Relaxed structures from a DFT study of an O vacancy near the interface of orthorhombic Hf0.5Zr0.5O2(100) on amorphous SiO2

They can include metastable forms and reference structures, such as a clean host or a free molecule. Learned potentials proposed many of the starting structures, and made any amorphous part.

A periodic cell (Hf25O173Si37Zr25, charge +2), relaxed in HSE06:
260
Lattice="11.3069 0 0 0.0483 11.343 0 0 0 25.8547" pbc="T T T"
O 9.695 7.962 0.002
O 2.88 5.99 0.136
O 11.202 10.25 0.061
O 6.752 1.053 0.17
O 4.963 7.646 0.227
O 9.318 1.87 0.285
O 0.35 6.762 0.308
O 7.276 8.84 0.261
O 4.906 4.12 0.414
O 2.456 10.908 0.381
Zr 2.427 1.819 0.949
Zr 9.123 4.103 0.942
Hf 1.101 4.956 0.928
Hf 3.56 9.262 1.009
Zr 11.294 8.575 1.186
Zr 4.647 5.835 1.27
Zr 6.834 10.682 1.273
Hf 10.468 0.589 1.437
Hf 5.931 2.768 1.355
Hf 8.232 7.383 1.389
O 4.25 1.615 1.803
O 8.794 10.739 1.763
O 10.915 3.715 1.863
O 6.587 6.196 1.874
O 1.861 8.455 1.885
O 7.696 3.323 2.434
O 5.321 10.102 2.411
O 0.925 1.092 2.487
O 2.026 3.399 2.455
O 3.215 5.588 2.648
O 8.888 5.604 2.601
O 9.904 7.925 2.553
O 6.493 1.023 2.746
O 4.16 7.921 2.651
O 11.036 10.22 2.697
O 5.302 4.03 3.017
O 0.711 6.162 2.951
O 7.488 8.684 2.963
O 9.803 1.625 3.121
O 3.012 10.767 3.075
Zr 4.598 0.514 3.606
Zr 0.266 2.847 3.609
Zr 7.054 5.112 3.636
Zr 2.421 7.329 3.591
Zr 9.263 9.693 3.701
Hf 5.646 8.598 3.942
Hf 7.963 1.808 4.01
Hf 3.433 4.08 4.003
Hf 10.305 6.301 4.007
Hf 1.252 10.889 3.988
O 3.515 1.994 4.505
O 5.845 6.541 4.488
O 1.267 8.802 4.515
O 8.109 11.103 4.536
O 10.361 4.245 4.552
O 9.585 8.095 5.05
O 5.071 10.346 5.03
O 0.52 1.296 5.088
O 7.322 3.555 5.064
O 2.764 5.82 5.115
O 1.684 3.561 5.238
O 8.476 5.825 5.236
O 6.196 1.293 5.337
O 3.962 8.085 5.267
O 10.714 10.389 5.28
O 4.707 4.272 5.716
O 0.18 6.534 5.738
O 6.981 8.831 5.665
O 9.187 2.023 5.784
O 2.461 11.101 5.754
Zr 0.087 8.639 6.245
Zr 2.322 1.811 6.276
Zr 9.129 4.081 6.28
Zr 4.584 6.347 6.251
Zr 6.863 10.884 6.261
Hf 10.39 0.63 6.618
Hf 5.888 2.885 6.627
Hf 1.371 5.145 6.644
Hf 8.117 7.433 6.564
Hf 3.645 9.681 6.595
O 6.426 6.267 7.14
O 1.931 8.535 7.124
O 4.143 1.789 7.22
O 10.944 3.999 7.238
O 8.688 10.867 7.186
O 9.885 7.987 7.632
O 5.395 10.251 7.637
O 0.838 1.158 7.72
O 7.648 3.449 7.723
O 3.16 5.658 7.681
O 11.071 10.235 7.833
O 2.005 3.396 7.905
O 8.786 5.7 7.865
O 4.268 7.998 7.89
O 6.541 1.163 7.965
O 7.508 8.592 8.327
O 5.308 3.973 8.412
O 0.769 6.297 8.378
O 3.047 10.825 8.386
O 9.789 1.785 8.483
Zr 9.237 9.745 8.839
Zr 4.753 0.608 8.905
Zr 0.201 2.869 8.941
Zr 6.954 5.254 8.905
Zr 2.492 7.486 8.853
Hf 3.491 4.045 9.239
Hf 10.188 6.487 9.159
Hf 1.215 10.893 9.217
Hf 7.907 1.965 9.311
Hf 5.702 8.689 9.291
O 5.676 6.604 9.735
O 1.245 8.842 9.669
O 3.578 1.929 10.009
O 10.556 4.461 9.979
O 8.336 11.314 10.002
O 2.755 5.811 10.186
O 9.553 8.191 10.21
O 5.156 10.46 10.222
O 10.696 10.395 10.336
O 0.548 1.267 10.416
O 7.35 3.737 10.4
O 8.453 5.978 10.421
O 1.709 3.486 10.491
O 6.216 1.471 10.601
O 3.869 8.179 10.63
O 4.638 4.294 11.036
O 11.298 6.695 11.012
O 6.972 8.948 10.967
O 2.319 10.915 11.147
O 9.181 2.284 11.183
Hf 1.151 5.189 11.397
Zr 0.084 8.734 11.423
Zr 2.313 1.609 11.51
Zr 9.076 4.328 11.533
Zr 4.419 6.367 11.471
Hf 9.774 0.409 11.553
Zr 6.644 10.959 11.681
Hf 8.193 7.601 11.866
Hf 5.993 3.051 12.055
O 6.363 6.316 12.165
O 1.711 8.398 12.346
Hf 3.308 9.515 12.351
O 10.999 4.11 12.526
O 8.347 11.076 12.589
O 2.431 5.913 12.785
O 9.804 8.487 12.82
O 3.438 0.99 13.046
O 8.835 5.862 13.016
O 10.887 10.72 12.997
O 6.05 1.261 13.092
O 5.134 10.385 13.105
O 7.57 3.818 13.196
O 1.959 3.273 13.298
O 4.535 7.523 13.272
O 4.632 3.4 13.479
Si 6.076 7.124 13.611
O 7.207 8.229 13.555
Si 4.788 0.507 13.819
Si 0.46 3.758 13.905
Si 10.245 9.574 13.994
Si 7.891 5.145 14.169
Si 3.316 3.503 14.342
O 2.753 9.791 14.254
Si 2.169 5.995 14.431
O 11.089 2.509 14.599
O 0.738 5.178 14.613
O 6.534 5.933 14.641
O 0.213 8.914 14.711
O 3.263 4.972 15.013
O 9.11 9.731 15.129
O 2.202 7.376 15.195
Si 1.761 8.947 15.19
O 4.786 0.684 15.433
O 2.951 2.428 15.484
O 8.808 4.979 15.479
O 0.315 0.301 15.969
Si 11.05 1.796 16.073
Si 4.149 1.848 16.409
O 9.455 7.411 16.388
O 9.496 1.709 16.469
O 5.129 3.138 16.567
Si 9.131 8.998 16.6
Si 9.412 5.837 16.75
O 1.669 9.537 16.709
O 0.551 2.764 17.086
O 10.822 5.146 17.131
Si 0.461 10.523 17.162
O 7.532 3.09 17.412
O 7.713 9.158 17.403
O 10.362 9.721 17.378
Si 8.771 2.183 17.835
Si 6.063 3.573 17.818
O 3.67 1.415 17.892
Si 11.145 3.854 18.066
O 8.586 5.608 18.09
O 6.074 5.148 18.204
O 0.682 0.053 18.5
O 8.279 0.887 18.632
O 9.836 3.09 18.656
Si 7.043 8.928 18.892
Si 7.319 5.83 19.033
O 5.572 2.709 19.084
O 5.434 9.053 19.187
O 0.774 4.279 19.285
O 7.303 7.402 19.307
Si 4.248 1.834 19.374
O 1.301 6.858 19.659
O 7.759 9.982 19.879
Si 8.486 0.044 19.991
O 0.63 9.353 19.953
Si 0.315 10.917 19.996
O 4.671 0.503 20.15
Si 1.2 5.397 20.348
O 10.074 11.126 20.272
O 3.304 2.655 20.414
O 7.482 5.075 20.444
Si 1.553 8.197 20.536
O 3.094 8.669 20.451
Si 4.693 8.771 20.623
O 2.659 5.092 20.937
O 1.05 0.378 21.137
O 7.965 0.937 21.205
O 5.101 4.344 21.244
Si 3.587 3.899 21.448
O 5.229 7.428 21.357
O 0.2 5.481 21.628
Si 4.695 0.14 21.732
Si 6.606 4.613 21.719
O 5.068 9.915 21.712
O 0.994 7.932 22.04
O 7.243 3.258 22.294
O 3.288 0.4 22.426
Si 7.249 1.66 22.419
O 5.765 1.04 22.539
Si 1.712 0.613 22.573
Si 0.438 6.597 22.787
O 6.524 5.762 22.86
Si 5.494 7.01 22.896
O 3.365 3.655 23.042
O 1.4 2.088 23.169
O 4.114 6.675 23.658
O 10.399 6.717 23.672
O 1.233 10.892 23.69
O 8.097 1.374 23.779
O 1.619 6.229 23.818
O 6.198 8.21 23.753
Si 2.507 2.824 24.132
Si 2.833 6.926 24.636
O 3.315 1.729 24.992
O 2.675 8.451 25.158
Si 5.903 8.67 25.247
Si 7.943 1.885 25.275
Si 10.2 6.42 25.262
Si 1.145 11.08 25.271
O 1.866 3.556 25.497
O 10.69 4.775 25.535
O 5.227 10.09 25.642
O 7.456 3.384 25.653
O 0.6 1.2 25.81
O 8.656 5.876 25.836

A periodic cell (Hf25O173Si37Zr25, charge +1, net moment 1 μB), relaxed in HSE06:
260
Lattice="11.3069 0 0 0.0483 11.343 0 0 0 25.8547" pbc="T T T"
O 9.688 7.979 0.001
O 2.875 6 0.142
O 11.194 10.258 0.056
O 6.742 1.072 0.161
O 4.953 7.658 0.239
O 9.312 1.893 0.283
O 0.345 6.781 0.303
O 7.268 8.856 0.258
O 4.903 4.146 0.396
O 2.447 10.922 0.378
Zr 9.111 4.126 0.946
Hf 1.094 4.974 0.932
Zr 2.409 1.836 0.954
Hf 3.556 9.287 1.03
Zr 11.285 8.591 1.194
Hf 5.917 2.791 1.347
Zr 4.64 5.845 1.287
Zr 6.825 10.701 1.271
Hf 10.458 0.607 1.435
Hf 8.223 7.404 1.394
O 8.784 10.759 1.749
O 4.238 1.639 1.787
O 10.903 3.737 1.853
O 6.581 6.219 1.869
O 1.853 8.474 1.878
O 7.679 3.347 2.423
O 2.01 3.423 2.44
O 5.31 10.117 2.402
O 0.917 1.113 2.467
O 3.191 5.61 2.646
O 8.877 5.628 2.599
O 9.892 7.948 2.554
O 6.475 1.046 2.73
O 4.144 7.945 2.665
O 11.024 10.242 2.692
O 0.694 6.189 2.942
O 5.283 4.071 2.993
O 7.476 8.707 2.958
O 9.788 1.65 3.103
O 3.005 10.785 3.05
Zr 4.59 0.538 3.604
Zr 0.249 2.872 3.61
Zr 7.044 5.142 3.643
Zr 2.405 7.351 3.604
Zr 9.25 9.717 3.709
Hf 7.946 1.835 4.004
Hf 3.42 4.108 4.006
Hf 10.294 6.327 4.016
Hf 5.638 8.62 3.955
Hf 1.248 10.908 3.983
O 3.502 2.022 4.472
O 10.348 4.273 4.536
O 5.835 6.565 4.481
O 1.258 8.826 4.51
O 8.092 11.131 4.514
O 0.508 1.315 5.048
O 9.569 8.123 5.049
O 5.057 10.374 5.024
O 7.301 3.586 5.051
O 2.751 5.848 5.11
O 1.672 3.589 5.23
O 8.466 5.853 5.238
O 6.18 1.326 5.314
O 3.958 8.109 5.285
O 10.713 10.408 5.268
O 4.688 4.302 5.707
O 0.177 6.57 5.729
O 6.964 8.859 5.665
O 2.463 11.127 5.734
O 9.172 2.058 5.752
Zr 2.314 1.838 6.267
Zr 9.109 4.112 6.287
Zr 4.567 6.37 6.272
Zr 0.067 8.67 6.258
Zr 6.842 10.922 6.268
Hf 10.366 0.659 6.597
Hf 5.872 2.909 6.632
Hf 8.101 7.467 6.582
Hf 3.642 9.714 6.61
Hf 1.363 5.18 6.651
O 6.411 6.286 7.14
O 1.916 8.586 7.128
O 8.673 10.879 7.133
O 4.123 1.819 7.195
O 10.93 4.043 7.213
O 0.827 1.192 7.643
O 9.871 8.015 7.625
O 5.389 10.284 7.645
O 7.633 3.481 7.71
O 3.14 5.71 7.675
O 11.027 10.278 7.837
O 6.503 1.222 7.932
O 1.99 3.441 7.908
O 8.772 5.733 7.871
O 4.252 8.041 7.917
O 7.486 8.6 8.334
O 9.776 1.809 8.416
O 5.285 4.004 8.418
O 0.759 6.338 8.37
O 3.042 10.861 8.383
Zr 4.735 0.66 8.936
Zr 0.198 2.901 8.918
Zr 6.941 5.278 8.916
Zr 2.478 7.515 8.868
Zr 9.175 9.811 8.874
Hf 10.178 6.551 9.162
Hf 1.195 10.921 9.164
Hf 7.92 1.947 9.297
Hf 3.481 4.022 9.293
Hf 5.686 8.736 9.327
O 1.202 8.872 9.646
O 5.677 6.64 9.749
O 8.124 11.281 9.821
O 3.528 1.967 9.975
O 10.58 4.513 9.973
O 0.555 1.293 10.237
O 2.756 5.841 10.2
O 9.549 8.248 10.214
O 5.154 10.515 10.249
O 7.36 3.753 10.395
O 8.465 6.001 10.416
O 10.65 10.496 10.38
O 1.681 3.509 10.521
O 6.207 1.522 10.592
O 3.891 8.238 10.67
O 11.294 6.756 10.998
O 6.989 8.96 10.996
O 9.25 2.298 11.088
O 4.645 4.32 11.069
O 2.177 10.927 11.141
Hf 1.12 5.234 11.378
Zr 0.101 8.809 11.432
Zr 9.092 4.319 11.496
Zr 4.42 6.408 11.493
Zr 2.202 1.608 11.601
Zr 6.781 10.993 11.639
Hf 10.171 0.586 11.712
Hf 8.2 7.587 11.872
Hf 5.999 3.042 12.037
O 6.389 6.292 12.158
O 1.75 8.447 12.316
Hf 3.29 9.672 12.364
O 8.529 11.242 12.439
O 11.015 4.142 12.549
O 2.378 5.89 12.814
O 9.833 8.401 12.843
O 3.446 0.728 13.003
O 8.853 5.821 13.006
O 6.086 1.22 13.064
O 5.245 10.297 13.107
O 10.989 10.562 13.059
O 7.601 3.76 13.188
O 1.967 3.192 13.341
O 4.555 7.388 13.352
O 4.593 3.235 13.456
Si 6.108 7.044 13.633
O 7.238 8.156 13.595
Si 4.856 0.418 13.787
Si 0.469 3.711 13.907
Si 10.294 9.44 14.032
Si 7.936 5.082 14.156
O 2.767 9.728 14.301
Si 3.32 3.431 14.359
Si 2.192 5.932 14.461
O 11.053 2.492 14.622
O 6.573 5.84 14.646
O 0.784 5.088 14.689
O 0.234 8.767 14.785
O 3.319 4.91 14.997
O 9.14 9.672 15.137
Si 1.793 8.863 15.229
O 2.248 7.296 15.26
O 4.831 0.635 15.405
O 2.964 2.357 15.506
O 8.859 4.933 15.472
O 0.333 0.265 15.97
Si 11.055 1.758 16.081
Si 4.186 1.776 16.393
O 9.46 7.372 16.422
O 9.507 1.64 16.499
O 5.152 3.08 16.555
Si 9.146 8.961 16.616
O 1.684 9.493 16.739
Si 9.426 5.792 16.753
O 0.55 2.722 17.104
O 10.832 5.115 17.168
Si 0.478 10.488 17.165
O 7.549 3.055 17.408
O 7.725 9.141 17.414
O 10.374 9.693 17.393
Si 8.775 2.139 17.848
Si 6.076 3.533 17.804
O 3.718 1.347 17.886
Si 11.148 3.812 18.084
O 8.58 5.557 18.083
O 6.072 5.108 18.194
O 0.692 0.032 18.498
O 8.258 0.856 18.655
O 9.838 3.046 18.674
Si 7.05 8.9 18.897
Si 7.315 5.793 19.021
O 5.591 2.678 19.081
O 5.445 9.039 19.201
O 0.765 4.239 19.312
O 7.296 7.366 19.288
Si 4.27 1.799 19.367
O 1.291 6.832 19.661
O 0.64 9.336 19.948
O 7.776 9.938 19.898
Si 8.488 0.009 20.006
Si 0.323 10.9 19.992
O 4.693 0.481 20.165
O 10.082 11.106 20.271
O 3.315 2.632 20.392
O 7.479 5.055 20.441
Si 1.195 5.373 20.357
O 3.099 8.635 20.441
Si 1.554 8.174 20.531
Si 4.696 8.751 20.632
O 2.661 5.069 20.926
O 1.054 0.365 21.134
O 7.969 0.893 21.227
O 5.1 4.325 21.232
Si 3.587 3.874 21.434
O 5.238 7.412 21.366
O 0.205 5.468 21.644
Si 4.695 0.123 21.747
Si 6.601 4.594 21.716
O 5.05 9.893 21.728
O 0.994 7.923 22.035
O 7.237 3.233 22.278
O 3.284 0.402 22.424
Si 7.251 1.637 22.429
Si 1.707 0.613 22.574
O 5.77 1.013 22.558
Si 0.439 6.595 22.796
O 6.519 5.739 22.86
Si 5.494 6.995 22.909
O 3.362 3.637 23.027
O 1.39 2.092 23.155
O 4.112 6.669 23.664
O 10.398 6.731 23.67
O 1.227 10.894 23.689
O 8.105 1.376 23.786
O 1.623 6.237 23.823
O 6.199 8.194 23.765
Si 2.493 2.827 24.129
Si 2.834 6.938 24.648
O 3.297 1.731 24.986
O 2.681 8.465 25.155
Si 7.938 1.902 25.278
Si 10.194 6.438 25.265
Si 5.892 8.676 25.254
Si 1.137 11.09 25.271
O 1.855 3.571 25.484
O 10.682 4.795 25.531
O 7.449 3.403 25.639
O 5.218 10.1 25.632
O 0.588 1.212 25.795
O 8.647 5.897 25.833

A periodic cell (Hf25O173Si37Zr25, charge +1, net moment 1 μB), relaxed in HSE06:
260
Lattice="11.3069 0 0 0.0483 11.343 0 0 0 25.8547" pbc="T T T"
O 9.682 7.954 0.012
O 2.873 5.985 0.142
O 11.207 10.235 0.058
O 6.751 1.029 0.152
O 4.946 7.635 0.234
O 9.311 1.837 0.257
O 0.34 6.754 0.317
O 7.26 8.826 0.266
O 4.904 4.109 0.409
O 2.455 10.91 0.393
Zr 9.113 4.085 0.937
Hf 1.09 4.947 0.947
Zr 2.417 1.811 0.954
Hf 3.549 9.267 1.058
Zr 11.284 8.565 1.198
Hf 5.919 2.747 1.348
Zr 4.636 5.82 1.281
Zr 6.828 10.672 1.284
Hf 10.456 0.573 1.44
Hf 8.219 7.367 1.397
O 4.241 1.591 1.802
O 10.905 3.681 1.85
O 8.787 10.717 1.759
O 6.577 6.178 1.871
O 1.846 8.437 1.898
O 7.684 3.298 2.422
O 2.012 3.375 2.448
O 5.314 10.074 2.422
O 0.918 1.065 2.489
O 3.198 5.56 2.647
O 8.876 5.58 2.588
O 9.896 7.901 2.559
O 6.48 0.999 2.74
O 4.144 7.896 2.661
O 11.019 10.202 2.705
O 0.697 6.124 2.942
O 5.289 4.006 3.006
O 7.48 8.66 2.968
O 9.786 1.601 3.113
O 3.003 10.726 3.07
Zr 4.589 0.488 3.62
Zr 0.251 2.816 3.615
Zr 7.045 5.085 3.636
Zr 2.408 7.303 3.608
Zr 9.254 9.663 3.722
Hf 7.949 1.777 4.018
Hf 3.421 4.048 4.004
Hf 10.291 6.27 4.01
Hf 5.636 8.574 3.959
Hf 1.24 10.856 4.003
O 3.497 1.96 4.498
O 10.334 4.209 4.533
O 5.825 6.51 4.476
O 1.25 8.769 4.518
O 8.095 11.072 4.539
O 5.052 10.319 5.041
O 0.498 1.263 5.09
O 7.302 3.523 5.054
O 2.752 5.786 5.113
O 9.569 8.062 5.051
O 1.667 3.528 5.22
O 8.461 5.793 5.22
O 6.182 1.259 5.332
O 3.943 8.056 5.265
O 10.711 10.348 5.303
O 4.688 4.237 5.707
O 0.172 6.5 5.72
O 6.962 8.801 5.667
O 9.166 1.98 5.78
O 2.442 11.066 5.755
Zr 2.29 1.78 6.292
Zr 9.099 4.044 6.278
Zr 4.574 6.318 6.253
Zr 0.072 8.597 6.276
Zr 6.847 10.854 6.283
Hf 5.855 2.844 6.639
Hf 1.357 5.107 6.638
Hf 8.114 7.402 6.571
Hf 3.617 9.65 6.616
Hf 10.361 0.587 6.652
O 6.413 6.23 7.115
O 1.915 8.491 7.13
O 4.12 1.73 7.208
O 10.929 3.963 7.195
O 8.676 10.796 7.191
O 9.882 7.926 7.629
O 0.817 1.118 7.731
O 7.616 3.41 7.714
O 3.144 5.627 7.681
O 5.374 10.213 7.651
O 8.758 5.662 7.836
O 1.987 3.365 7.88
O 4.258 7.954 7.868
O 11.044 10.198 7.891
O 6.509 1.122 7.964
O 7.506 8.545 8.314
O 5.26 3.944 8.4
O 0.753 6.242 8.355
O 3.015 10.79 8.403
O 9.754 1.727 8.458
Zr 4.715 0.593 8.938
Zr 0.155 2.844 8.928
Zr 6.928 5.218 8.898
Zr 2.502 7.405 8.866
Zr 9.226 9.682 8.882
Hf 10.191 6.341 9.154
Hf 7.884 1.928 9.325
Hf 3.444 4.035 9.259
Hf 5.689 8.666 9.27
Hf 1.196 10.855 9.288
O 5.654 6.575 9.688
O 1.265 8.778 9.675
O 10.28 4.309 9.829
O 3.508 1.944 9.99
O 8.329 11.277 9.967
O 2.73 5.771 10.232
O 9.617 8.063 10.189
O 5.131 10.418 10.228
O 0.486 1.241 10.427
O 1.588 3.509 10.437
O 7.272 3.712 10.39
O 8.389 5.97 10.418
O 10.704 10.282 10.445
O 6.153 1.433 10.579
O 3.857 8.159 10.577
O 7.017 8.94 10.899
O 4.62 4.278 11.046
O 0.044 6.454 11.064
O 9.049 2.219 11.189
O 2.31 10.914 11.171
Zr 0.137 8.49 11.377
Zr 2.261 1.664 11.54
Zr 9.001 4.3 11.496
Zr 4.434 6.378 11.45
Hf 9.8 0.391 11.579
Hf 1.288 5.01 11.739
Zr 6.647 10.954 11.653
Hf 8.231 7.632 11.849
Hf 5.949 3.054 12.088
O 6.375 6.426 12.137
Hf 3.332 9.519 12.349
O 1.739 8.362 12.39
O 10.85 3.963 12.457
O 8.341 10.989 12.545
O 2.753 5.99 12.782
O 9.861 8.641 12.763
O 2.189 3.343 12.932
O 3.518 1.048 12.989
O 8.82 5.917 13.036
O 6.115 1.27 13.098
O 5.148 10.411 13.097
O 7.507 3.899 13.196
O 4.568 7.717 13.199
O 10.811 11.034 13.207
O 7.259 8.326 13.52
O 4.724 3.496 13.589
Si 6.08 7.273 13.557
Si 4.828 0.539 13.801
O 0.706 5.451 14.004
Si 10.253 9.715 13.982
Si 10.96 4.146 14.1
Si 3.247 3.498 14.206
Si 7.801 5.239 14.154
O 2.764 9.849 14.242
Si 2.22 6.074 14.348
O 0.115 2.689 14.643
O 6.45 6.063 14.594
O 0.222 9.009 14.678
O 3.015 4.888 15.049
O 9.109 9.759 15.128
O 2.21 7.42 15.175
Si 1.764 9.002 15.165
O 4.826 0.724 15.416
O 2.945 2.399 15.363
O 8.591 5.106 15.556
O 0.406 0.375 15.988
Si 11.21 1.896 16.051
Si 4.14 1.911 16.334
O 9.618 1.854 16.375
O 9.496 7.457 16.427
O 5.113 3.204 16.54
Si 9.155 9.048 16.594
O 1.677 9.56 16.7
Si 9.381 5.883 16.758
O 10.796 5.093 16.953
O 0.652 2.783 17.182
Si 0.495 10.575 17.157
O 7.543 3.075 17.341
O 7.73 9.191 17.395
O 10.381 9.793 17.364
Si 8.827 2.219 17.741
O 3.664 1.483 17.831
Si 6.09 3.594 17.768
Si 11.15 3.897 18.032
O 6.167 5.169 18.169
O 8.701 5.656 18.183
O 0.716 0.066 18.52
O 8.371 0.894 18.525
O 9.837 3.14 18.618
Si 7.051 8.969 18.877
O 5.585 2.745 19.046
Si 7.367 5.864 19.046
O 5.44 9.075 19.174
Si 4.246 1.88 19.314
O 0.717 4.418 19.251
O 7.317 7.442 19.298
O 1.336 6.929 19.684
O 7.749 10.055 19.848
Si 8.495 0.111 19.931
O 0.598 9.386 20.006
Si 0.31 10.954 20.007
O 4.647 0.539 20.095
O 10.068 11.179 20.275
O 3.31 2.695 20.371
Si 1.194 5.466 20.353
O 7.482 5.128 20.467
O 3.094 8.759 20.467
Si 1.562 8.259 20.575
Si 4.7 8.82 20.615
O 2.64 5.104 20.937
O 7.948 1.049 21.107
O 1.036 0.415 21.152
O 5.095 4.374 21.234
Si 3.582 3.915 21.434
O 5.207 7.472 21.358
O 0.189 5.542 21.626
Si 4.694 0.191 21.68
Si 6.593 4.656 21.727
O 5.105 9.973 21.68
O 1.019 7.969 22.08
O 7.246 3.312 22.308
O 3.292 0.428 22.395
Si 7.251 1.71 22.375
O 5.761 1.104 22.473
Si 1.718 0.632 22.581
Si 0.438 6.631 22.808
O 6.496 5.803 22.865
Si 5.463 7.048 22.899
O 3.364 3.654 23.027
O 1.399 2.102 23.18
O 8.08 1.377 23.738
O 4.086 6.702 23.652
O 10.394 6.736 23.683
O 1.257 10.897 23.694
O 1.609 6.235 23.834
O 6.163 8.245 23.757
Si 2.513 2.833 24.139
Si 2.819 6.939 24.658
O 3.319 1.732 24.99
O 2.656 8.459 25.184
Si 7.935 1.864 25.251
Si 10.191 6.414 25.273
Si 5.879 8.67 25.266
Si 1.15 11.072 25.277
O 1.868 3.558 25.5
O 10.684 4.77 25.536
O 7.452 3.363 25.637
O 5.208 10.088 25.668
O 0.597 1.191 25.809
O 8.646 5.865 25.832
